Relaxed point defects in Al2GaN3 (Cmc21)

Each is one defect in a periodic cell, named by the atoms that it adds and removes. Nearby atoms may have rearranged, and its site needn't be the most stable one. Unless it was free, the lattice is the bulk crystal's, which may come from another functional.

N in place of one Ga atom (Al32Ga15N49, charge -3, atomic moments summing to 0.7 μB), loosely relaxed in r2SCAN:
96
Lattice="0 10.8402 0 -9.3913 5.4201 0 0 5.4201 10.1125" pbc="T T T"
Ga -4.687 6.321 -0.001
Al -6.271 9.012 0.005
Al -3.118 9.017 -0.001
Al -7.815 11.717 0.004
Ga -4.683 11.754 0.008
Ga -9.385 14.467 0.003
Ga -0.018 3.516 0.246
N -4.712 4.452 0.554
N -1.694 4.612 0.593
N -6.287 7.238 0.619
N -3.09 7.253 0.626
N -4.684 9.883 0.555
N -1.611 9.926 0.632
N -9.385 12.59 0.57
N -6.301 12.658 0.628
N -3.078 12.671 0.621
N -7.771 15.345 0.631
N -7.739 9.971 0.665
N -0.459 3.038 2.189
Ga -4.727 4.493 2.527
Al -1.647 4.49 2.5
Al -6.294 7.201 2.528
Al -3.104 7.209 2.524
Ga -4.632 9.925 2.526
Al -7.694 9.987 2.545
Al -6.255 12.659 2.528
Al -3.011 12.651 2.532
Al -7.828 15.395 2.546
Al -1.558 9.949 2.55
Ga -9.384 12.61 2.55
N -4.669 6.356 3.066
N -4.692 11.795 3.058
N -9.384 14.464 3.114
N -3.145 3.593 3.185
N -7.639 6.22 3.193
N -1.608 6.278 3.174
N -6.234 8.998 3.153
N -3.074 8.954 3.154
N -9.269 9.283 3.185
N -1.774 11.575 3.244
N -7.749 11.745 3.192
N -6.307 14.405 3.157
Ga -4.709 6.331 5.019
Al -6.262 9.008 5.038
Al -3.1 9.025 5.042
Al -1.576 11.702 5.016
Ga -4.67 11.756 5.009
Al -6.286 14.45 5.044
Al -7.822 17.141 4.984
Ga -0.015 3.577 5.072
Al -1.557 6.304 5.09
Ga -0.001 9.008 5.103
Al -7.822 11.738 5.103
Al -3.135 14.434 5.056
N -4.689 9.886 5.608
N -0.001 12.569 5.63
N -4.706 15.31 5.624
N -1.624 4.511 5.692
N -6.301 7.246 5.693
N -3.104 7.243 5.669
N -7.778 9.93 5.671
N -1.608 9.935 5.731
N -9.389 12.574 5.702
N -6.275 12.671 5.676
N -3.089 12.67 5.702
N -7.782 15.37 5.712
Al -3.142 7.212 7.557
Al -7.795 9.907 7.558
Ga -4.692 9.911 7.568
Al -1.555 9.925 7.618
Al -6.237 12.635 7.562
Al -3.112 12.635 7.574
Al -7.835 15.343 7.603
Ga -4.702 15.335 7.582
Al -1.595 15.329 7.57
Ga -9.384 18.029 7.569
Al -6.277 18.047 7.573
Ga -9.386 12.617 7.896
N -4.668 11.769 8.147
N -9.388 19.906 8.14
N -1.718 6.221 8.16
N -6.29 8.972 8.209
N -3.1 8.985 8.204
N -7.662 11.638 8.152
N -1.605 11.728 8.21
N -6.299 14.408 8.22
N -3.104 14.397 8.218
N -9.388 14.553 8.199
N -7.778 17.131 8.228
N -4.715 17.194 8.15
Al -3.124 9.022 10.097
Al -7.781 11.692 10.076
Al -1.577 11.753 10.094
N -9.377 12.491 10.059
Al -1.588 17.118 10.08
Al -6.276 19.846 10.106

N in place of one Ga atom (Al32Ga15N49, charge -5, atomic moments summing to 0.7 μB), loosely relaxed in r2SCAN:
96
Lattice="0 10.8402 0 -9.3913 5.4201 0 0 5.4201 10.1125" pbc="T T T"
Al -3.13 3.591 0.01
Ga -4.702 6.315 -0.001
Al -1.56 6.306 0.016
N -9.329 7.2 -0.001
Al -3.117 9.013 0.012
Ga -9.363 9.04 0.082
Al -1.541 11.755 0.268
N -4.697 9.893 0.52
N -4.702 4.467 0.568
N -1.618 4.541 0.645
N -3.092 7.208 0.588
N -6.275 7.258 0.62
N -1.604 9.856 0.568
N -7.742 9.992 0.64
N -9.383 12.589 0.574
N -6.338 12.692 0.582
N -3.19 12.695 0.576
N -7.776 15.379 0.618
N -1.166 11.963 2.162
Ga -4.678 4.459 2.547
Al -6.272 7.219 2.534
Al -3.107 7.179 2.488
Ga -4.652 9.946 2.501
Al -1.553 10.131 2.524
Al -2.942 12.537 2.536
Al -6.309 12.682 2.482
Al -7.835 15.434 2.539
Al -1.533 4.48 2.56
Ga -0.019 7.242 2.564
Al -7.803 9.963 2.553
N -3.106 8.898 3.018
N -4.787 11.826 2.964
N -4.656 6.335 3.058
N -6.268 9.02 3.137
N -0.007 9.108 3.126
N -9.347 9.27 3.114
N -6.307 14.42 3.132
N -3.063 3.547 3.182
N -7.583 6.226 3.211
N -1.613 6.299 3.169
N -7.78 11.773 3.163
N -2.493 11.174 3.804
Al -3.014 9.247 4.88
Ga -4.526 11.769 4.902
Ga -4.653 6.398 5.016
Ga -9.37 9.043 4.954
Al -6.229 9.052 5.019
Al -6.246 14.467 5.018
Al -7.794 17.172 4.98
Al -1.545 6.359 5.088
Al -7.782 11.76 5.069
Ga -9.359 14.457 5.109
Al -3.084 14.467 5.071
Al -1.597 11.715 5.218
N -4.663 9.923 5.588
N -6.231 12.691 5.646
N -4.672 15.353 5.599
N -9.376 18.022 5.616
N -1.585 4.564 5.704
N -6.28 7.288 5.681
N -3.065 7.347 5.651
N -7.74 9.962 5.667
N -9.346 12.6 5.694
N -7.735 15.397 5.702
N -1.514 9.915 5.846
N -3.084 12.768 5.826
Al -7.78 9.937 7.539
Ga -4.658 9.935 7.529
Al -6.221 12.646 7.524
Al -3.097 7.254 7.558
Al -7.793 15.375 7.574
Ga -4.674 15.357 7.562
Al -1.571 15.386 7.602
Ga -9.371 18.065 7.56
Al -6.255 18.086 7.555
Al -1.537 9.929 7.664
Al -3.114 12.677 7.651
Ga -9.384 12.632 7.875
N -4.701 17.219 8.105
N -9.36 19.924 8.13
N -1.672 6.277 8.216
N -6.269 9.01 8.198
N -3.086 9.028 8.236
N -7.662 11.669 8.159
N -1.584 11.739 8.243
N -4.673 11.781 8.16
N -6.28 14.423 8.201
N -3.092 14.442 8.237
N -9.34 14.59 8.188
N -7.761 17.157 8.208
Al -6.271 9.037 10.095
Al -7.779 11.737 10.086
Al -6.265 14.446 10.105
Ga 0.001 14.468 10.103
Al -7.819 17.161 10.102
Ga -4.708 17.189 10.083

N in place of one Al atom (Al31Ga16N49, charge +2), loosely relaxed in r2SCAN:
96
Lattice="0 10.8402 0 -9.3913 5.4201 0 0 5.4201 10.1125" pbc="T T T"
N -7.814 6.32 0.005
N -7.779 4.863 0.533
N -9.114 7.017 0.473
N -6.573 7.097 0.533
N -4.661 4.454 0.564
N -1.556 4.505 0.622
N -3.133 7.226 0.618
N -4.741 9.844 0.562
N -1.629 9.942 0.628
N -7.785 9.995 0.631
N -3.022 12.65 0.619
N -9.382 12.655 0.555
N -6.315 12.737 0.622
Ga -4.683 4.495 2.527
Al -1.563 4.512 2.527
Al -3.126 7.228 2.522
Ga -4.702 9.916 2.53
Al -1.58 9.932 2.524
Al -7.813 9.953 2.523
Ga -9.386 12.639 2.521
Al -3.107 12.649 2.521
Al -6.275 12.663 2.519
Ga -9.342 7.19 2.559
Al -6.323 7.201 2.554
Al -7.817 15.421 2.558
N -4.72 6.372 3.048
N -3.081 3.584 3.147
N -1.6 6.298 3.147
N -6.317 8.987 3.136
N -3.09 9.004 3.148
N -9.375 9.06 3.071
N -1.58 11.72 3.124
N -4.699 11.793 3.076
N -6.32 14.443 3.134
N -9.373 14.508 3.062
N -7.787 6.3 3.214
N -7.781 11.721 3.164
Ga -4.701 6.339 5.036
Al -3.116 9.025 5.043
Al -1.571 11.741 5.041
Al -3.119 14.444 5.043
Al -1.572 6.316 5.054
Ga -9.386 9.05 5.06
Al -6.275 9.031 5.059
Al -7.814 11.742 5.056
Ga -4.703 11.757 5.052
Al -6.281 14.448 5.057
Ga -9.382 14.468 5.051
Al -7.815 17.165 5.099
N -4.695 9.891 5.602
N -0.004 12.611 5.622
N -4.7 15.309 5.602
N -1.605 4.539 5.672
N -3.089 7.246 5.673
N -6.296 7.26 5.691
N -7.78 9.989 5.738
N -1.599 9.961 5.669
N -9.376 12.595 5.662
N -6.324 12.666 5.738
N -3.091 12.666 5.672
N -7.785 15.382 5.687
Al -3.123 7.227 7.569
Ga -0.029 7.228 7.623
Al -7.815 9.91 7.637
Ga -4.678 9.913 7.553
Al -1.576 9.944 7.567
Al -3.112 12.648 7.567
Ga -0.006 12.63 7.576
Al -6.244 12.669 7.637
Ga -4.692 15.348 7.565
Al -7.813 15.374 7.568
Al -1.588 15.351 7.558
Al -6.264 18.07 7.582
N -4.693 11.777 8.14
N -9.383 14.499 8.144
N -0.009 14.504 8.144
N -1.604 6.284 8.206
N -6.29 9.014 8.212
N -3.079 9.001 8.202
N -1.606 11.713 8.214
N -6.311 14.434 8.21
N -3.095 14.422 8.204
N -7.784 17.145 8.207
N -4.693 17.205 8.154
N -7.784 11.717 8.521
Al -3.085 9.008 10.093
Al -6.223 9.084 10.073
Ga -4.705 11.691 10.071
Al -1.571 11.734 10.104
Al -3.149 14.428 10.095
Ga -9.326 14.478 10.075
Al -6.339 14.461 10.074
Ga -0.044 14.508 10.074
Al -1.544 17.092 10.074
Al -7.813 17.195 10.094
Ga -4.691 17.17 10.108

N in place of one Al atom (Al31Ga16N49, charge -2), loosely relaxed in r2SCAN:
96
Lattice="0 10.8402 0 -9.3913 5.4201 0 0 5.4201 10.1125" pbc="T T T"
Ga -4.735 6.349 0.012
Al -1.562 6.314 0.002
Al -6.247 9.012 0.014
Al -3.13 9.007 0.01
Ga -9.343 9.077 0
Al -7.805 11.764 0.012
Al -6.281 14.467 0.012
N -4.674 9.933 0.547
N -0.104 1.808 0.589
N -4.676 4.46 0.562
N -1.595 4.527 0.624
N -3.052 7.234 0.625
N -0.005 7.163 0.555
N -1.643 9.94 0.648
N -7.758 9.985 0.639
N -6.268 12.661 0.628
N -3.068 12.659 0.613
N -6.087 7.378 0.709
N -7.787 15.113 0.764
Ga -4.695 4.504 2.517
Al -1.572 4.52 2.516
Ga -9.344 7.213 2.544
Al -6.255 7.233 2.481
Al -3.128 7.224 2.507
Ga -4.707 9.916 2.502
Al -1.584 9.935 2.525
Al -7.799 9.954 2.537
Ga -9.381 12.649 2.508
Al -3.102 12.642 2.503
Al -6.266 12.664 2.526
Al -7.808 15.347 2.541
N -1.61 6.293 3.146
N -4.685 6.354 3.118
N -9.386 9.086 3.09
N -0.019 9.088 3.121
N -4.682 11.788 3.085
N -3.078 3.576 3.153
N -7.768 6.294 3.173
N -6.302 9.016 3.182
N -3.099 9.001 3.162
N -7.777 11.73 3.179
N -1.589 11.718 3.159
N -6.277 14.428 3.194
Al -1.588 6.326 5.033
Ga -4.695 11.762 5.046
Al -3.118 14.448 5.047
Ga -4.699 6.335 5.054
Ga -9.389 9.048 5.052
Al -6.276 9.03 5.056
Al -3.127 9.034 5.051
Ga -0.014 9.052 5.054
Al -7.814 11.749 5.108
Al -1.574 11.741 5.054
Al -6.259 14.449 5.068
Al -7.808 17.158 5.058
N -0.034 7.2 5.581
N -4.698 9.895 5.622
N -4.684 15.315 5.63
N -9.39 18.018 5.619
N -1.611 4.547 5.676
N -6.302 7.254 5.697
N -3.097 7.261 5.679
N -7.79 9.941 5.672
N -1.619 9.971 5.696
N -6.273 12.686 5.683
N -3.081 12.676 5.687
N -7.784 15.382 5.695
Al -3.137 7.24 7.571
Ga -0.02 7.211 7.557
Ga -4.709 9.936 7.59
Al -1.58 9.943 7.59
Al -7.836 9.968 7.592
Al -3.125 12.649 7.588
Ga -0.002 12.641 7.591
Al -6.288 12.659 7.615
Ga -4.696 15.35 7.591
Al -7.813 15.363 7.59
Al -1.58 15.364 7.576
Al -6.279 18.086 7.591
N -7.825 11.75 7.937
N -4.695 11.79 8.141
N -0.015 14.495 8.136
N -4.705 17.22 8.136
N -1.646 6.301 8.177
N -6.313 9.019 8.216
N -3.093 9.011 8.211
N -0.004 9.084 8.153
N -1.609 11.715 8.211
N -6.298 14.45 8.216
N -3.091 14.425 8.215
N -7.786 17.142 8.219
N -8.663 11.622 10.028
Al -3.11 9.013 10.11
Al -1.545 17.099 10.064
Ga -4.677 17.189 10.107
Ga -9.374 19.966 10.111

N in place of one Al atom (Al31Ga16N49, charge -4), loosely relaxed in r2SCAN:
96
Lattice="0 10.8402 0 -9.3913 5.4201 0 0 5.4201 10.1125" pbc="T T T"
Ga -4.745 6.344 0.01
Al -1.552 6.358 0.023
Al -6.268 9.003 0.014
Al -3.111 9.009 0.005
Al -7.821 11.792 0.038
Al -6.261 14.423 0.026
Ga -9.367 9.117 0.058
N -4.675 9.903 0.53
N -4.668 4.457 0.551
N -1.631 4.582 0.639
N -3.075 7.247 0.633
N -0.004 7.202 0.564
N -3.099 12.674 0.601
N -0.191 1.926 0.677
N -6.153 7.341 0.669
N -7.748 10.007 0.665
N -1.679 9.976 0.677
N -6.25 12.629 0.65
N -7.689 15.08 0.815
Ga -4.695 4.494 2.501
Al -1.572 4.531 2.524
Ga -9.343 7.182 2.528
Al -6.276 7.212 2.456
Al -3.115 7.226 2.516
Ga -4.693 9.907 2.48
Al -1.57 9.939 2.537
Al -3.085 12.636 2.487
Ga -9.354 12.658 2.52
Al -7.801 9.978 2.579
Al -6.28 12.654 2.563
Al -7.794 15.336 2.556
N -3.079 3.57 3.147
N -0.004 3.655 3.076
N -4.687 6.352 3.089
N -6.283 8.995 3.147
N -4.663 11.773 3.062
N -7.758 6.284 3.205
N -1.613 6.297 3.165
N -3.091 9.003 3.166
N -0.012 9.099 3.151
N -7.771 11.734 3.25
N -1.602 11.709 3.197
N -6.253 14.434 3.206
Ga -0.007 3.597 5.02
Ga -4.696 6.33 5.028
Al -6.258 8.992 5.015
Ga -4.661 11.757 5.01
Al -3.115 14.437 5.038
Al -1.57 6.337 5.069
Al -3.119 9.036 5.05
Ga -0.007 9.006 5.095
Al -1.56 11.724 5.073
Al -6.234 14.47 5.061
Al -7.813 17.146 5.076
Al -7.807 11.747 5.423
N -7.782 9.821 5.601
N -4.7 9.889 5.612
N -6.156 12.737 5.626
N -4.662 15.328 5.633
N -1.611 4.525 5.652
N -6.292 7.23 5.693
N -0.073 7.209 5.652
N -3.124 7.27 5.651
N -1.62 9.965 5.721
N -3.059 12.67 5.692
N -7.77 15.375 5.72
N -9.389 18 5.653
N -7.693 11.679 7.445
Al -3.181 7.241 7.534
Al -7.791 9.903 7.51
Al -6.214 12.661 7.539
Al -1.601 15.363 7.545
Ga -4.713 9.931 7.582
Al -1.561 9.921 7.613
Al -3.107 12.631 7.588
Ga -0.003 12.665 7.639
Al -7.819 15.342 7.616
Ga -4.684 15.346 7.596
Al -6.289 18.061 7.585
Ga -9.331 12.511 7.908
N -1.797 6.25 8.114
N -4.666 11.778 8.144
N -0.003 14.548 8.126
N -4.735 17.21 8.134
N -6.296 8.983 8.218
N -3.099 9.006 8.204
N -1.6 11.711 8.225
N -6.29 14.429 8.214
N -3.087 14.396 8.21
N -9.386 14.504 8.207
N -7.791 17.139 8.229
N -9.111 11.787 9.73
Al -1.579 6.297 10.021
Al -3.103 9.026 10.106
Ga -4.685 17.172 10.103
Ga -9.295 20.343 10.083

N in place of one Al atom (Al31Ga16N49, charge +1, atomic moments summing to 0.8 μB), loosely relaxed in r2SCAN:
96
Lattice="0 10.8402 0 -9.3913 5.4201 0 0 5.4201 10.1125" pbc="T T T"
N -7.816 6.317 0.267
N -4.669 4.464 0.561
N -1.559 4.503 0.618
N -9.102 7.007 0.594
N -3.145 7.231 0.618
N -4.742 9.84 0.555
N -1.623 9.949 0.628
N -7.786 9.982 0.632
N -9.384 12.661 0.554
N -6.317 12.743 0.622
N -3.012 12.655 0.619
N -7.778 4.873 0.652
N -6.586 7.089 0.654
Ga -4.688 4.503 2.522
Al -1.57 4.508 2.518
Al -3.135 7.229 2.519
Al -7.814 9.943 2.531
Ga -4.696 9.91 2.519
Al -1.577 9.937 2.524
Ga -9.385 12.641 2.526
Al -3.102 12.648 2.518
Al -6.277 12.664 2.524
Ga -9.356 7.189 2.604
Al -6.314 7.201 2.602
Al -7.818 15.416 2.602
N -3.088 3.583 3.149
N -1.612 6.293 3.123
N -4.71 6.369 3.08
N -6.302 8.99 3.138
N -9.389 9.062 3.074
N -7.782 11.717 3.146
N -4.69 11.786 3.052
N -6.311 14.446 3.136
N -9.382 14.512 3.07
N -3.084 9.003 3.151
N -1.595 11.714 3.155
N -7.788 6.302 3.259
Ga -0.003 3.622 5.048
Al -1.579 6.318 5.027
Al -6.268 9.022 5.045
Ga 0 9.05 5.046
Ga -4.687 11.756 5.025
Al -6.268 14.457 5.043
Ga -4.694 6.338 5.061
Al -3.115 9.024 5.052
Al -7.811 11.74 5.057
Al -1.575 11.736 5.065
Al -3.119 14.446 5.05
Al -7.815 17.164 5.132
N -0.012 7.188 5.572
N -7.784 9.945 5.643
N -4.694 9.892 5.601
N -0.01 12.606 5.641
N -6.282 12.682 5.637
N -4.694 15.314 5.614
N -1.606 4.546 5.672
N -3.085 7.248 5.681
N -6.29 7.259 5.708
N -1.604 9.961 5.685
N -3.088 12.67 5.68
N -7.783 15.373 5.696
Al -7.813 9.945 7.542
Ga -9.378 12.625 7.542
Al -6.271 12.652 7.535
Al -3.11 7.228 7.58
Ga -4.698 9.926 7.559
Al -1.573 9.937 7.583
Ga -0.006 12.638 7.599
Al -3.121 12.652 7.577
Ga -4.699 15.341 7.581
Al -7.815 15.35 7.583
Al -1.571 15.366 7.564
Al -6.264 18.079 7.602
N -7.784 11.721 7.988
N -4.707 11.792 8.137
N -9.382 19.932 8.144
N -1.588 6.299 8.21
N -6.311 9.025 8.215
N -3.092 9.007 8.202
N 0.001 9.061 8.151
N -1.612 11.714 8.22
N -6.306 14.41 8.214
N -3.083 14.429 8.203
N -7.783 17.133 8.212
N -4.688 17.207 8.157
Al -3.092 9.014 10.09
Al -6.255 9.109 10.085
Ga -4.746 11.711 10.073
Al -1.577 11.738 10.108
Ga -9.325 14.438 10.088
Al -6.344 14.42 10.087
Al -3.143 14.434 10.091
Ga -0.011 14.533 10.082
Al -1.508 17.108 10.082
Al -7.814 17.187 10.102
Ga -4.69 17.175 10.111

N in place of one Al atom (Al31Ga16N49, charge -1, atomic moments summing to 0.7 μB), loosely relaxed in r2SCAN:
96
Lattice="0 10.8402 0 -9.3913 5.4201 0 0 5.4201 10.1125" pbc="T T T"
Ga -4.723 6.343 0.045
Al -1.559 6.31 0
Al -6.233 9.034 0.033
Al -3.106 9.011 0.015
Al -7.791 11.77 0.009
Al -6.252 14.445 0.026
Ga -9.343 14.504 0.022
N -9.312 7.196 0.375
N -4.658 4.451 0.576
N -1.566 4.514 0.613
N -3.046 7.237 0.634
N -4.65 9.925 0.567
N -7.751 9.994 0.631
N -1.601 9.956 0.631
N -9.389 12.575 0.559
N -6.242 12.642 0.631
N -3.029 12.667 0.618
N -6.144 7.357 0.673
N -7.743 15.111 0.755
Ga -9.297 7.159 2.449
Ga -4.693 4.49 2.537
Al -1.554 4.504 2.509
Al -6.248 7.226 2.474
Al -3.113 7.222 2.518
Al -7.791 9.943 2.519
Ga -4.696 9.922 2.524
Al -1.562 9.934 2.514
Ga -9.377 12.642 2.508
Al -3.095 12.647 2.513
Al -6.252 12.658 2.523
Al -7.784 15.326 2.537
N -9.364 9.042 3.048
N -1.594 6.279 3.147
N -4.678 6.352 3.111
N -0.004 9.075 3.118
N -1.563 11.725 3.119
N -4.678 11.793 3.115
N -3.066 3.579 3.157
N -7.747 6.276 3.162
N -6.301 9.012 3.186
N -3.081 9.007 3.155
N -7.768 11.718 3.171
N -6.27 14.399 3.233
Al -1.593 6.317 5.03
Ga -9.386 9.042 5.034
Al -3.132 9.04 5.041
Ga -0.01 9.068 5.047
Al -1.574 11.755 5.028
Al -3.124 14.447 5.049
Al -7.81 17.165 5.046
Ga -4.711 6.335 5.052
Al -6.283 9.041 5.071
Al -7.825 11.747 5.063
Ga -4.725 11.768 5.086
Al -6.273 14.43 5.113
N -0.021 7.192 5.594
N -4.703 9.898 5.632
N 0 12.604 5.615
N -4.693 15.309 5.642
N -1.606 4.54 5.668
N -6.311 7.264 5.7
N -3.098 7.264 5.669
N -7.799 9.986 5.733
N -1.623 9.983 5.675
N -3.095 12.674 5.689
N -7.787 15.394 5.693
N -6.35 12.657 5.808
Ga -0.116 7.28 7.514
Al -3.162 7.251 7.557
Al -7.864 9.946 7.648
Ga -4.713 9.941 7.594
Al -1.603 9.974 7.567
Ga -0.016 12.646 7.585
Al -3.148 12.655 7.594
Al -7.815 15.395 7.58
Ga -4.702 15.357 7.6
Al -1.596 15.356 7.567
Al -6.289 18.096 7.592
Al -6.328 12.674 7.762
N -0.017 9.124 8.101
N -4.714 17.23 8.142
N -1.672 6.305 8.154
N -6.319 9.036 8.226
N -3.097 9.018 8.205
N -1.626 11.729 8.212
N -4.724 11.791 8.172
N -3.102 14.429 8.221
N -6.317 14.474 8.24
N -0.036 14.496 8.154
N -7.796 17.162 8.219
N -7.998 11.785 8.372
N -8.733 11.552 9.666
Al -1.552 17.108 10.037
Al -3.093 9.021 10.106
Ga -9.319 14.521 10.051
Ga -4.654 17.179 10.108

N in place of one Al atom (Al31Ga16N49, charge -3, atomic moments summing to 0.7 μB), loosely relaxed in r2SCAN:
96
Lattice="0 10.8402 0 -9.3913 5.4201 0 0 5.4201 10.1125" pbc="T T T"
Ga -4.749 6.346 0.006
Al -1.574 6.35 0.014
Al -6.264 9.009 0.012
Al -3.128 9.005 0.003
Ga -9.362 9.205 0.028
Al -7.796 11.787 0.027
Ga -4.69 11.762 0.001
Al -6.284 14.453 0.02
Ga -9.348 14.557 0.019
N -4.675 9.913 0.542
N -4.677 4.457 0.551
N -1.637 4.59 0.642
N -3.076 7.249 0.634
N -0.003 7.176 0.581
N -3.073 12.666 0.616
N -0.126 2.005 0.659
N -6.165 7.341 0.661
N -1.647 9.93 0.665
N -7.736 10.027 0.669
N -6.261 12.658 0.657
N -7.759 15.172 0.717
Ga -4.697 4.497 2.502
Al -1.577 4.53 2.528
Al -6.274 7.217 2.455
Al -3.119 7.223 2.518
Ga -4.696 9.906 2.495
Al -1.572 9.923 2.539
Al -3.098 12.639 2.505
Al -7.806 15.35 2.497
Ga -9.363 7.186 2.551
Al -7.796 9.974 2.582
Ga -9.355 12.631 2.567
Al -6.281 12.652 2.573
N -0.005 3.653 3.07
N -4.689 6.354 3.091
N -0.004 9.088 3.129
N -4.669 11.775 3.067
N -3.082 3.573 3.152
N -7.769 6.287 3.177
N -1.614 6.294 3.173
N -6.287 8.993 3.153
N -3.091 8.998 3.168
N -1.607 11.7 3.18
N -6.277 14.442 3.179
N -7.771 11.725 3.263
Ga -0.003 3.599 5.022
Ga -4.689 6.331 5.032
Al -6.259 8.993 5.025
Ga -4.666 11.754 5.018
Al -3.112 14.441 5.045
Al -6.24 14.469 5.045
Al -1.566 6.333 5.076
Al -3.119 9.027 5.056
Al -1.566 11.722 5.064
Ga -9.39 14.437 5.079
Al -7.805 17.144 5.056
Al -7.801 11.735 5.428
N -7.785 9.821 5.624
N -4.697 9.886 5.614
N -6.169 12.735 5.629
N -4.666 15.326 5.626
N -9.387 17.993 5.626
N -1.604 4.527 5.668
N -6.289 7.227 5.69
N -0.066 7.216 5.663
N -3.11 7.26 5.673
N -1.617 9.963 5.706
N -3.059 12.669 5.687
N -7.769 15.378 5.704
Al -7.799 9.898 7.542
N -7.701 11.68 7.5
Al -6.215 12.665 7.545
Al -3.15 7.234 7.558
Ga -4.707 9.929 7.584
Al -1.567 9.934 7.596
Al -3.108 12.637 7.583
Ga -4.686 15.347 7.589
Al -7.805 15.356 7.596
Al -1.581 15.35 7.563
Ga -9.387 18.06 7.599
Al -6.271 18.066 7.582
Ga -9.331 12.574 7.822
N -4.665 11.78 8.142
N -0.005 14.503 8.143
N -4.713 17.211 8.144
N -1.731 6.252 8.158
N -6.289 8.983 8.218
N -3.087 9.003 8.21
N -1.6 11.715 8.221
N -6.29 14.436 8.214
N -3.087 14.405 8.212
N -9.383 14.538 8.189
N -7.778 17.143 8.226
N -9.152 11.945 9.762
Al -3.106 9.027 10.108
Al -1.603 17.077 10.058

Ga in place of one N atom (Al32Ga17N47, charge +2), loosely relaxed in r2SCAN:
96
Lattice="0 10.8402 0 -9.3913 5.4201 0 0 5.4201 10.1125" pbc="T T T"
N -9.384 12.621 0.53
N -4.683 4.475 0.556
N -1.623 4.619 0.584
N -3.106 7.249 0.618
N -6.322 7.271 0.642
N -4.686 9.894 0.557
N -1.628 9.888 0.643
N -7.688 10.106 0.589
N -6.27 12.711 0.617
N -7.774 15.365 0.624
N -3.057 12.685 0.653
Ga -0.066 2.183 1.048
Ga -4.695 4.479 2.517
Al -1.594 4.524 2.476
Al -6.259 7.218 2.546
Al -3.122 7.199 2.515
Ga 0.001 7.21 2.501
Al -7.787 9.95 2.469
Ga -4.693 9.9 2.52
Al -1.606 9.883 2.55
Al -6.277 12.634 2.513
Al -7.801 15.322 2.533
Al -3.142 12.628 2.56
N -9.389 8.967 2.932
N -3.073 3.57 3.141
N -4.69 6.34 3.075
N -1.592 6.277 3.138
N -6.314 8.994 3.138
N -0.001 9.074 3.089
N -7.801 11.704 3.14
N -4.719 11.764 3.074
N -6.291 14.396 3.142
N -3.112 8.954 3.153
Ga -0.046 12.364 3.223
N -7.687 6.217 3.25
N -1.768 11.595 3.309
Ga -4.674 6.325 5.033
Al -1.568 6.32 5.029
Al -6.259 9.026 5.029
Al -3.134 8.998 5.041
Al -7.823 11.743 5.028
Ga -4.716 11.745 5.032
Al -6.255 14.427 5.029
Al -3.128 14.444 5.036
Ga 0.001 3.647 5.052
Ga -9.39 14.459 5.06
Al -7.713 17.11 5.133
Al -1.696 11.672 5.171
N -0.007 12.565 5.502
N -0.001 7.171 5.619
N -4.694 9.889 5.608
N -7.789 9.951 5.643
N -4.693 15.31 5.607
N -1.599 4.532 5.65
N -3.078 7.229 5.682
N -6.259 7.267 5.695
N -1.629 9.909 5.696
N -6.311 12.658 5.67
N -3.14 12.69 5.713
N -7.757 15.348 5.67
Al -7.814 9.93 7.539
Al -6.261 12.666 7.549
Al -1.57 15.35 7.548
Al -7.769 15.379 7.53
Al -3.119 7.239 7.565
Ga 0 7.245 7.57
Ga -4.689 9.931 7.563
Al -1.602 9.945 7.555
Al -3.149 12.674 7.589
Ga -4.687 15.351 7.564
Ga -9.389 18.053 7.551
Al -6.237 18.099 7.575
N -9.376 14.569 8.012
N -9.387 19.917 8.108
N -1.592 6.293 8.222
N -6.301 9.03 8.203
N -3.088 9.003 8.209
N -7.79 11.718 8.187
N -1.612 11.736 8.166
N -4.71 11.792 8.154
N -6.293 14.429 8.2
N -3.082 14.445 8.21
N -7.771 17.164 8.16
N -4.681 17.213 8.153
Ga -9.307 14.815 9.888
Al -7.612 11.619 10.01
Al -6.234 9.03 10.092
Al -3.104 9.045 10.089
Ga -4.671 11.743 10.104
Al -1.586 11.797 10.072
Al -3.151 14.417 10.099
Al -6.264 14.477 10.084
Ga 0 14.466 10.081
Al -1.779 16.981 10.056
Ga -4.718 17.167 10.105
Al -7.777 17.253 10.066
